Relaxed structures from a DFT study of Al on Cu's site at the intrinsic stacking fault on (111) in Cu (Fm-3m)

They can include metastable forms and reference structures, such as a clean host or a free molecule. Learned potentials proposed many of the starting structures, and made any amorphous part.

A guest at one site (AlCu131), relaxed in r2SCAN:
132
Lattice="7.5852 -4.3793 0 0 8.7586 0 0 0 22.7193" pbc="T T T"
Cu 5.057 -2.919 2.057
Cu 1.264 -0.73 2.054
Cu 3.793 -0.73 2.056
Cu 6.321 -0.73 2.057
Cu 0 1.46 2.054
Cu 2.529 1.46 2.054
Cu 5.057 1.46 2.057
Cu 1.264 3.649 2.056
Cu 3.793 3.649 2.057
Cu 6.321 3.649 2.056
Cu 0 5.839 2.057
Cu 2.528 5.839 2.057
Cu 6.321 -3.649 4.117
Cu 2.528 -1.46 4.117
Cu 5.055 -1.459 4.119
Cu 1.264 0.73 4.113
Cu 3.792 0.731 4.117
Cu 6.321 0.73 4.12
Cu -0.001 2.919 4.117
Cu 2.529 2.919 4.117
Cu 5.059 2.921 4.119
Cu 1.264 5.107 4.119
Cu 3.793 5.109 4.12
Cu 0.001 7.299 4.117
Cu 6.317 -2.187 6.179
Cu 0.001 0.001 6.177
Cu 2.527 0.001 6.177
Cu 5.055 0.002 6.182
Cu 7.584 -0.003 6.182
Cu 1.264 2.189 6.177
Cu 3.796 2.192 6.179
Cu 6.324 2.19 6.182
Cu 2.529 4.376 6.182
Cu 5.059 4.382 6.182
Cu 1.264 6.565 6.179
Cu 3.789 6.57 6.182
Cu 5.052 -2.916 8.244
Cu 7.578 -2.915 8.239
Cu 3.793 -0.73 8.245
Cu 6.316 -0.727 8.244
Cu 2.535 1.464 8.239
Cu 5.062 1.463 8.244
Cu 1.264 3.649 8.245
Cu 6.321 3.649 8.245
Cu 3.798 3.652 8.244
Cu 0 5.833 8.244
Cu 2.528 5.833 8.244
Cu 1.264 8.021 8.239
Cu 5.058 -1.461 10.318
Cu 7.578 -1.448 10.318
Al 1.264 0.73 10.325
Cu 3.806 0.731 10.318
Cu 6.321 0.73 10.318
Cu 2.536 2.931 10.318
Cu 5.055 2.919 10.318
Cu 7.579 2.907 10.318
Cu 1.264 5.111 10.318
Cu 3.793 5.109 10.318
Cu 6.307 5.11 10.318
Cu 2.535 7.287 10.318
Cu 5.051 -2.916 12.398
Cu 7.576 -2.914 12.404
Cu 3.792 -0.729 12.398
Cu 6.315 -0.727 12.398
Cu 2.538 1.465 12.404
Cu 5.063 1.463 12.398
Cu 1.264 3.648 12.398
Cu 3.799 3.653 12.398
Cu 6.322 3.65 12.398
Cu 0 5.832 12.398
Cu 2.528 5.832 12.398
Cu 1.264 8.018 12.404
Cu 2.53 -1.461 14.466
Cu 5.058 -1.46 14.466
Cu 1.264 0.73 14.469
Cu 3.795 0.729 14.466
Cu 6.321 0.73 14.467
Cu 0 2.922 14.466
Cu 2.528 2.922 14.466
Cu 5.056 2.919 14.466
Cu 7.583 2.918 14.466
Cu 1.264 5.111 14.466
Cu 3.793 5.109 14.467
Cu 6.319 5.108 14.466
Cu 3.793 -2.19 16.528
Cu 6.322 -2.19 16.527
Cu -0.001 0 16.528
Cu 2.529 0 16.528
Cu 5.057 -0.001 16.528
Cu 1.264 2.19 16.528
Cu 3.792 2.189 16.527
Cu 6.32 2.19 16.528
Cu 0 4.38 16.528
Cu 2.528 4.38 16.528
Cu 5.056 4.379 16.528
Cu 1.264 6.57 16.527
Cu 5.057 -2.919 18.589
Cu 1.264 -0.73 18.59
Cu 3.793 -0.73 18.589
Cu 6.321 -0.73 18.589
Cu 0 1.46 18.59
Cu 2.528 1.46 18.59
Cu 5.056 1.46 18.589
Cu 1.264 3.649 18.589
Cu 3.792 3.649 18.589
Cu 6.321 3.649 18.589
Cu 0 5.84 18.589
Cu 2.528 5.84 18.589
Cu 6.321 -3.649 20.651
Cu 2.529 -1.46 20.651
Cu 5.057 -1.46 20.651
Cu 1.264 0.73 20.651
Cu 3.793 0.73 20.651
Cu 6.321 0.73 20.65
Cu 0 2.92 20.651
Cu 2.529 2.92 20.651
Cu 5.057 2.92 20.651
Cu 1.264 5.109 20.651
Cu 3.793 5.109 20.65
Cu 0 7.299 20.651
Cu 3.792 -2.19 22.713
Cu 6.321 -2.189 22.713
Cu 0 0 22.713
Cu 2.528 0 22.713
Cu 5.057 0 22.713
Cu 1.264 2.19 22.713
Cu 3.793 2.19 22.713
Cu 6.321 2.19 22.713
Cu 0 4.379 22.713
Cu 2.529 4.379 22.713
Cu 5.057 4.38 22.713
Cu 1.264 6.569 22.713

A guest at one site (AlCu131), relaxed in r2SCAN:
132
Lattice="7.5852 -4.3793 0 0 8.7586 0 0 0 22.7193" pbc="T T T"
Cu 2.528 1.46 2.047
Cu 5.057 -2.92 2.055
Cu 1.265 -0.731 2.052
Cu 3.792 -0.731 2.052
Cu 6.319 -0.729 2.055
Cu 0 1.461 2.052
Cu 5.057 1.461 2.052
Cu 1.263 3.649 2.052
Cu 3.794 3.649 2.052
Cu 6.323 3.651 2.055
Cu 0 5.839 2.055
Cu 2.528 5.836 2.055
Cu 6.323 -3.647 4.119
Cu 5.053 -1.459 4.119
Cu 7.581 -1.457 4.114
Cu 1.265 0.73 4.11
Cu 3.792 0.73 4.11
Cu 6.319 0.733 4.119
Cu 2.528 2.918 4.11
Cu 5.061 2.922 4.114
Cu 1.263 5.106 4.119
Cu 3.794 5.106 4.119
Cu 0.003 7.299 4.119
Cu 2.528 7.294 4.114
Cu 6.317 -2.186 6.183
Cu 0.001 0 6.18
Cu 2.528 -0.008 6.171
Cu 5.056 0 6.18
Cu 7.58 0.002 6.183
Cu 1.257 2.194 6.171
Cu 3.8 2.194 6.171
Cu 6.325 2.193 6.183
Cu 2.528 4.378 6.18
Cu 5.062 4.381 6.183
Cu 1.265 6.563 6.183
Cu 3.792 6.563 6.183
Cu 5.057 -2.92 8.25
Cu 7.572 -2.919 8.25
Cu 3.799 -0.741 8.25
Cu 6.321 -0.73 8.251
Al 2.528 1.46 8.257
Cu 5.07 1.46 8.25
Cu 6.321 3.649 8.251
Cu 1.258 3.661 8.25
Cu 3.799 3.661 8.25
Cu 0 5.839 8.25
Cu 2.528 5.839 8.251
Cu 1.258 8.017 8.25
Cu 2.528 -1.458 10.326
Cu 5.062 -1.462 10.323
Cu 1.255 0.724 10.335
Cu 3.802 0.724 10.335
Cu 6.326 0.726 10.323
Cu 0.001 2.919 10.326
Cu 2.528 2.931 10.335
Cu 5.055 2.919 10.326
Cu 7.58 2.917 10.323
Cu 1.265 5.115 10.323
Cu 3.792 5.115 10.323
Cu 6.316 5.106 10.323
Cu 5.057 -2.92 12.398
Cu 7.583 -2.918 12.4
Cu 3.793 -0.732 12.4
Cu 6.319 -0.729 12.399
Cu 2.528 1.46 12.403
Cu 5.059 1.461 12.4
Cu 1.262 3.651 12.4
Cu 3.795 3.651 12.4
Cu 6.323 3.65 12.399
Cu 0 5.839 12.398
Cu 2.528 5.837 12.399
Cu 1.264 8.026 12.4
Cu 6.32 -3.649 14.465
Cu 2.528 -1.46 14.465
Cu 5.057 -1.46 14.465
Cu 1.263 0.729 14.466
Cu 3.793 0.729 14.466
Cu 6.322 0.73 14.465
Cu -0.001 2.92 14.465
Cu 2.528 2.92 14.466
Cu 5.057 2.92 14.465
Cu 1.264 5.11 14.465
Cu 3.793 5.11 14.465
Cu 0 7.298 14.465
Cu 3.792 -2.189 16.526
Cu 6.321 -2.19 16.526
Cu -0.001 0 16.526
Cu 2.528 0 16.526
Cu 5.057 0 16.526
Cu 1.264 2.19 16.526
Cu 3.793 2.19 16.526
Cu 6.321 2.19 16.526
Cu 0 4.379 16.526
Cu 2.528 4.38 16.526
Cu 5.057 4.379 16.526
Cu 1.264 6.569 16.526
Cu 5.057 -2.92 18.587
Cu 1.264 -0.73 18.587
Cu 3.793 -0.73 18.587
Cu 6.321 -0.73 18.588
Cu 0 1.46 18.587
Cu 2.528 1.46 18.587
Cu 5.057 1.46 18.587
Cu 1.264 3.65 18.587
Cu 3.792 3.65 18.587
Cu 6.321 3.649 18.588
Cu 0 5.839 18.587
Cu 2.528 5.839 18.588
Cu 6.321 -3.649 20.649
Cu 2.528 -1.46 20.648
Cu 5.057 -1.46 20.649
Cu 1.264 0.73 20.648
Cu 3.792 0.73 20.648
Cu 6.321 0.73 20.649
Cu 0 2.92 20.648
Cu 2.528 2.919 20.648
Cu 5.057 2.92 20.648
Cu 1.264 5.109 20.649
Cu 3.793 5.109 20.649
Cu 0 7.299 20.649
Cu 3.792 -2.19 22.711
Cu 6.321 -2.189 22.711
Cu 0.001 0 22.71
Cu 2.528 -0.001 22.709
Cu 5.056 0 22.71
Cu 1.264 2.19 22.709
Cu 3.793 2.19 22.709
Cu 6.321 2.19 22.711
Cu -0.001 4.379 22.711
Cu 2.528 4.379 22.71
Cu 5.057 4.379 22.711
Cu 1.265 6.568 22.711

A guest at one site (AlCu131), relaxed in r2SCAN:
132
Lattice="7.5852 -4.3793 0 0 8.7586 0 0 0 22.7193" pbc="T T T"
Cu 5.052 -2.917 2.049
Cu 1.263 -0.729 2.045
Cu 0 1.459 2.045
Cu 2.533 1.462 2.049
Cu 6.322 3.65 2.045
Cu 0 5.834 2.049
Cu 3.791 -0.727 2.054
Cu 6.32 -0.733 2.054
Cu 5.06 1.46 2.054
Cu 1.266 3.646 2.054
Cu 3.795 3.652 2.054
Cu 2.525 5.839 2.054
Cu 6.313 -3.645 4.105
Cu 2.528 -1.459 4.116
Cu 5.051 -1.458 4.118
Cu 1.272 0.734 4.105
Cu 3.797 0.734 4.118
Cu 6.322 0.724 4.118
Cu 0 2.919 4.116
Cu 2.534 2.922 4.118
Cu 5.058 2.92 4.116
Cu 1.263 5.104 4.118
Cu 3.788 5.113 4.118
Cu 0 7.29 4.105
Cu 3.792 -2.189 6.187
Cu 6.314 -2.179 6.187
Al 0 0 6.188
Cu 2.541 0 6.187
Cu 5.057 0 6.188
Cu 1.271 2.201 6.187
Cu 3.793 2.19 6.187
Cu 6.315 2.179 6.187
Cu 0 4.379 6.187
Cu 2.528 4.379 6.188
Cu 5.044 4.379 6.187
Cu 1.27 6.558 6.187
Cu 5.057 -2.92 8.258
Cu 1.272 -0.734 8.268
Cu 3.797 -0.733 8.256
Cu 6.322 -0.724 8.256
Cu 0 1.469 8.268
Cu 2.528 1.459 8.258
Cu 5.052 1.458 8.256
Cu 3.788 3.646 8.256
Cu 6.313 3.645 8.268
Cu 1.263 3.655 8.256
Cu 0 5.84 8.258
Cu 2.534 5.837 8.256
Cu 6.322 -3.65 10.331
Cu 2.533 -1.462 10.329
Cu 5.06 -1.46 10.323
Cu 1.263 0.729 10.331
Cu 3.791 0.727 10.323
Cu 6.32 0.733 10.323
Cu 0 2.924 10.329
Cu 2.525 2.919 10.323
Cu 5.053 2.917 10.329
Cu 1.266 5.112 10.323
Cu 3.794 5.107 10.323
Cu 0 7.3 10.331
Cu 5.056 -2.919 12.398
Cu 1.266 -0.731 12.401
Cu 3.793 -0.73 12.398
Cu 6.32 -0.729 12.398
Cu 0 1.461 12.401
Cu 2.529 1.46 12.398
Cu 5.057 1.459 12.398
Cu 3.792 3.65 12.398
Cu 6.32 3.649 12.401
Cu 1.265 3.65 12.398
Cu 0 5.838 12.398
Cu 2.529 5.838 12.398
Cu 6.321 -3.649 14.464
Cu 2.529 -1.46 14.463
Cu 5.057 -1.46 14.463
Cu 1.264 0.73 14.464
Cu 3.792 0.73 14.463
Cu 6.321 0.73 14.463
Cu 0 2.921 14.463
Cu 2.528 2.919 14.463
Cu 5.056 2.919 14.463
Cu 1.264 5.11 14.463
Cu 3.793 5.109 14.463
Cu 0 7.299 14.464
Cu 3.793 -2.19 16.524
Cu 6.321 -2.189 16.524
Cu 0 0 16.524
Cu 2.529 0 16.524
Cu 5.057 0 16.523
Cu 1.264 2.19 16.524
Cu 3.792 2.189 16.524
Cu 6.321 2.19 16.524
Cu 0 4.38 16.524
Cu 2.528 4.379 16.523
Cu 5.056 4.379 16.524
Cu 1.265 6.569 16.524
Cu 5.057 -2.919 18.584
Cu 1.264 -0.73 18.584
Cu 3.793 -0.73 18.585
Cu 6.321 -0.73 18.585
Cu 0 1.46 18.584
Cu 2.529 1.46 18.584
Cu 5.057 1.46 18.585
Cu 1.264 3.649 18.585
Cu 3.793 3.65 18.585
Cu 6.321 3.649 18.584
Cu 0 5.839 18.584
Cu 2.528 5.839 18.585
Cu 6.32 -3.649 20.645
Cu 2.528 -1.459 20.646
Cu 5.056 -1.46 20.647
Cu 1.265 0.73 20.645
Cu 3.793 0.731 20.647
Cu 6.321 0.729 20.647
Cu 0 2.919 20.646
Cu 2.529 2.919 20.647
Cu 5.057 2.92 20.646
Cu 1.264 5.109 20.647
Cu 3.792 5.11 20.647
Cu 0 7.298 20.645
Cu 3.79 -2.188 22.709
Cu 6.32 -2.19 22.707
Cu 0 0 22.702
Cu 2.529 0.001 22.707
Cu 5.057 0 22.71
Cu 1.265 2.189 22.707
Cu 3.795 2.191 22.709
Cu 6.322 2.189 22.707
Cu 0 4.376 22.709
Cu 2.528 4.379 22.71
Cu 5.056 4.38 22.707
Cu 1.263 6.568 22.707

A guest at one site (AlCu131), relaxed in r2SCAN:
132
Lattice="7.5852 -4.3793 0 0 8.7586 0 0 0 22.7193" pbc="T T T"
Cu 5.057 -2.92 2.059
Cu 7.572 -2.92 2.059
Cu 3.799 -0.741 2.059
Cu 6.321 -0.73 2.059
Al 2.528 1.46 2.059
Cu 5.07 1.46 2.059
Cu 6.321 3.649 2.059
Cu 1.258 3.66 2.059
Cu 3.799 3.66 2.059
Cu 0 5.839 2.059
Cu 2.528 5.839 2.059
Cu 1.258 8.018 2.059
Cu 2.528 -1.459 4.131
Cu 5.062 -1.462 4.128
Cu 1.257 0.725 4.141
Cu 3.8 0.725 4.141
Cu 6.325 0.726 4.128
Cu 0.001 2.919 4.131
Cu 2.528 2.928 4.141
Cu 5.056 2.919 4.131
Cu 7.58 2.918 4.128
Cu 1.265 5.115 4.128
Cu 3.792 5.115 4.128
Cu 6.317 5.106 4.128
Cu 3.794 -2.186 6.192
Cu 6.323 -2.193 6.192
Cu 2.528 0.001 6.201
Cu 5.061 -0.003 6.198
Cu 1.265 2.189 6.201
Cu 3.792 2.189 6.201
Cu 6.319 2.187 6.192
Cu 0.004 4.379 6.192
Cu 2.528 4.385 6.198
Cu 5.053 4.379 6.192
Cu 7.58 4.377 6.198
Cu 1.263 6.572 6.192
Cu 5.057 -2.92 8.255
Cu 1.263 -0.73 8.258
Cu 3.794 -0.73 8.258
Cu 6.324 -0.731 8.255
Cu 0 1.459 8.258
Cu 2.528 1.46 8.263
Cu 5.057 1.459 8.258
Cu 6.318 3.648 8.255
Cu 1.265 3.65 8.258
Cu 3.792 3.65 8.258
Cu 0 5.839 8.255
Cu 2.528 5.842 8.255
Cu 6.321 -3.65 10.321
Cu 2.528 -1.459 10.322
Cu 5.057 -1.46 10.321
Cu 1.264 0.73 10.323
Cu 3.793 0.73 10.323
Cu 6.321 0.729 10.321
Cu 0.001 2.919 10.322
Cu 2.528 2.92 10.323
Cu 5.056 2.919 10.322
Cu 1.265 5.11 10.321
Cu 3.792 5.11 10.321
Cu -0.001 7.299 10.321
Cu 5.057 -2.92 12.392
Cu 1.264 -0.73 12.393
Cu 3.793 -0.73 12.393
Cu 6.321 -0.73 12.393
Cu -0.001 1.46 12.393
Cu 2.528 1.46 12.393
Cu 5.057 1.46 12.393
Cu 6.321 3.649 12.393
Cu 1.264 3.65 12.393
Cu 3.793 3.65 12.393
Cu 0 5.839 12.392
Cu 2.528 5.839 12.393
Cu 6.321 -3.649 14.458
Cu 2.528 -1.46 14.458
Cu 5.057 -1.46 14.458
Cu 1.264 0.73 14.458
Cu 3.793 0.73 14.458
Cu 6.321 0.73 14.458
Cu 0 2.92 14.458
Cu 2.528 2.919 14.458
Cu 5.057 2.92 14.458
Cu 1.264 5.109 14.458
Cu 3.793 5.109 14.458
Cu 0 7.299 14.458
Cu 3.792 -2.19 16.52
Cu 6.321 -2.189 16.52
Cu 0 0 16.518
Cu 2.528 -0.001 16.517
Cu 5.056 0 16.518
Cu 1.264 2.19 16.517
Cu 3.793 2.19 16.517
Cu 6.321 2.19 16.52
Cu -0.001 4.379 16.52
Cu 2.528 4.379 16.518
Cu 5.057 4.379 16.52
Cu 1.265 6.568 16.52
Cu 5.057 -2.92 18.582
Cu 1.265 -0.731 18.579
Cu 3.792 -0.731 18.579
Cu 6.318 -0.728 18.581
Cu 0 1.461 18.579
Cu 2.528 1.46 18.574
Cu 5.057 1.461 18.579
Cu 1.263 3.649 18.579
Cu 3.794 3.649 18.579
Cu 6.324 3.651 18.581
Cu 0 5.839 18.582
Cu 2.528 5.836 18.581
Cu 6.323 -3.647 20.645
Cu 5.053 -1.459 20.645
Cu 7.58 -1.457 20.64
Cu 1.265 0.73 20.636
Cu 3.792 0.73 20.636
Cu 6.319 0.733 20.645
Cu 2.528 2.919 20.636
Cu 5.062 2.922 20.64
Cu 1.263 5.106 20.645
Cu 3.794 5.106 20.645
Cu 0.004 7.299 20.645
Cu 2.528 7.293 20.64
Cu 6.317 -2.186 22.709
Cu 0.001 0 22.706
Cu 2.528 -0.009 22.696
Cu 5.056 0 22.706
Cu 7.58 0.002 22.709
Cu 1.257 2.194 22.696
Cu 3.8 2.194 22.696
Cu 6.325 2.193 22.709
Cu 2.528 4.378 22.706
Cu 5.062 4.381 22.709
Cu 1.265 6.563 22.709
Cu 3.792 6.563 22.709

A guest at one site (AlCu131), relaxed in r2SCAN:
132
Lattice="7.5852 -4.3793 0 0 8.7586 0 0 0 22.7193" pbc="T T T"
Cu 5.058 -2.92 2.067
Cu 1.272 -0.734 2.077
Cu 3.797 -0.734 2.064
Cu 6.322 -0.724 2.064
Cu 0 1.469 2.077
Cu 2.528 1.459 2.067
Cu 5.051 1.458 2.064
Cu 3.788 3.646 2.064
Cu 6.313 3.645 2.077
Cu 1.263 3.655 2.064
Cu 0 5.84 2.067
Cu 2.534 5.837 2.064
Cu 6.322 -3.65 4.137
Cu 2.533 -1.462 4.134
Cu 5.06 -1.46 4.129
Cu 1.263 0.729 4.137
Cu 3.791 0.727 4.129
Cu 6.32 0.733 4.129
Cu 0 2.925 4.134
Cu 2.525 2.919 4.129
Cu 5.052 2.917 4.134
Cu 1.266 5.112 4.129
Cu 3.795 5.106 4.129
Cu 0 7.3 4.137
Cu 3.795 -2.191 6.192
Cu 6.322 -2.189 6.194
Cu 0 0 6.2
Cu 2.529 -0.001 6.194
Cu 5.057 0 6.191
Cu 1.263 2.19 6.194
Cu 3.79 2.188 6.192
Cu 6.32 2.19 6.194
Cu 0 4.382 6.192
Cu 2.528 4.379 6.191
Cu 5.056 4.378 6.194
Cu 1.265 6.569 6.194
Cu 5.057 -2.92 8.255
Cu 1.265 -0.73 8.256
Cu 3.793 -0.731 8.253
Cu 6.321 -0.729 8.253
Cu 0 1.461 8.256
Cu 2.528 1.459 8.255
Cu 5.056 1.46 8.253
Cu 1.264 3.65 8.253
Cu 3.792 3.649 8.253
Cu 6.32 3.649 8.256
Cu 0 5.84 8.255
Cu 2.529 5.839 8.253
Cu 6.321 -3.649 10.319
Cu 2.529 -1.46 10.32
Cu 5.057 -1.46 10.319
Cu 1.264 0.73 10.319
Cu 3.793 0.73 10.319
Cu 6.321 0.73 10.319
Cu 0 2.92 10.32
Cu 2.528 2.92 10.319
Cu 5.056 2.919 10.32
Cu 1.264 5.109 10.319
Cu 3.792 5.109 10.319
Cu 0 7.299 10.319
Cu 5.056 -2.919 12.39
Cu 1.264 -0.73 12.39
Cu 3.793 -0.73 12.391
Cu 6.321 -0.73 12.391
Cu 0 1.46 12.39
Cu 2.529 1.46 12.39
Cu 5.057 1.46 12.391
Cu 1.264 3.649 12.391
Cu 3.792 3.65 12.391
Cu 6.321 3.649 12.39
Cu 0 5.839 12.39
Cu 2.528 5.839 12.391
Cu 6.32 -3.649 14.454
Cu 2.528 -1.459 14.455
Cu 5.056 -1.46 14.456
Cu 1.265 0.73 14.454
Cu 3.793 0.731 14.456
Cu 6.321 0.729 14.456
Cu 0 2.919 14.455
Cu 2.529 2.919 14.456
Cu 5.057 2.92 14.455
Cu 1.264 5.109 14.456
Cu 3.792 5.11 14.456
Cu 0 7.298 14.454
Cu 3.79 -2.188 16.517
Cu 6.32 -2.19 16.515
Cu 0 0 16.51
Cu 2.529 0.001 16.515
Cu 5.057 0 16.518
Cu 1.265 2.189 16.515
Cu 3.795 2.191 16.517
Cu 6.322 2.189 16.515
Cu 0 4.376 16.517
Cu 2.528 4.379 16.518
Cu 5.056 4.38 16.515
Cu 1.263 6.568 16.515
Cu 5.052 -2.917 18.576
Cu 1.263 -0.729 18.572
Cu 3.791 -0.727 18.581
Cu 6.32 -0.733 18.581
Cu 0 1.459 18.572
Cu 2.533 1.462 18.576
Cu 5.06 1.46 18.581
Cu 1.266 3.646 18.581
Cu 6.322 3.65 18.572
Cu 3.795 3.652 18.581
Cu 0 5.834 18.576
Cu 2.525 5.839 18.581
Cu 6.313 -3.645 20.632
Cu 2.528 -1.459 20.642
Cu 5.051 -1.458 20.645
Cu 1.272 0.734 20.632
Cu 3.797 0.734 20.645
Cu 6.322 0.724 20.645
Cu 0 2.919 20.642
Cu 2.534 2.922 20.645
Cu 5.058 2.92 20.642
Cu 1.263 5.104 20.645
Cu 3.788 5.113 20.645
Cu 0 7.29 20.632
Cu 3.793 -2.19 22.714
Cu 6.315 -2.179 22.714
Al 0 0 22.714
Cu 2.541 0 22.714
Cu 5.057 0 22.714
Cu 1.271 2.201 22.714
Cu 3.793 2.19 22.714
Cu 6.315 2.179 22.714
Cu 0 4.379 22.714
Cu 2.528 4.379 22.714
Cu 5.044 4.379 22.714
Cu 1.271 6.558 22.714
